Relaxed surfaces of KDyZnO3 (Cmcm)

Miller indices refer to the conventional cell with roughly a = 3.4 Å, b = 11.3 Å, c = 9.0 Å. A slab's termination, or an adsorbate's site, needn't be the most stable one. Unless it was free, the lattice is the bulk crystal's, which may come from another functional.

A (010) slab (4 Dy, 4 K, 12 O and 4 Zn atoms), relaxed in r2SCAN with the first 8 atoms held:
24
Lattice="3.5078 0 0 0 9.106 0 0 0 27.0763" pbc="T T F"
Zn 0 6.829 11.134
O 0 5.087 11.864
O 0 8.572 11.864
K 0 2.276 13.222
K 1.754 6.829 13.854
O 1.754 0.534 15.213
O 1.754 4.019 15.213
Zn 1.754 2.276 15.943
K 0 6.829 8.083
O 0 0.422 9.095
O 0 4.131 9.095
Zn 0 2.276 9.381
O 1.754 6.829 9.998
Dy 1.754 0.071 10.524
Dy 1.754 4.482 10.524
O 1.754 2.276 10.821
O 0 6.829 16.255
Dy 0 4.624 16.552
Dy 0 9.035 16.552
O 0 2.276 17.078
Zn 1.754 6.829 17.695
O 1.754 4.975 17.981
O 1.754 8.684 17.981
K 1.754 2.276 18.994
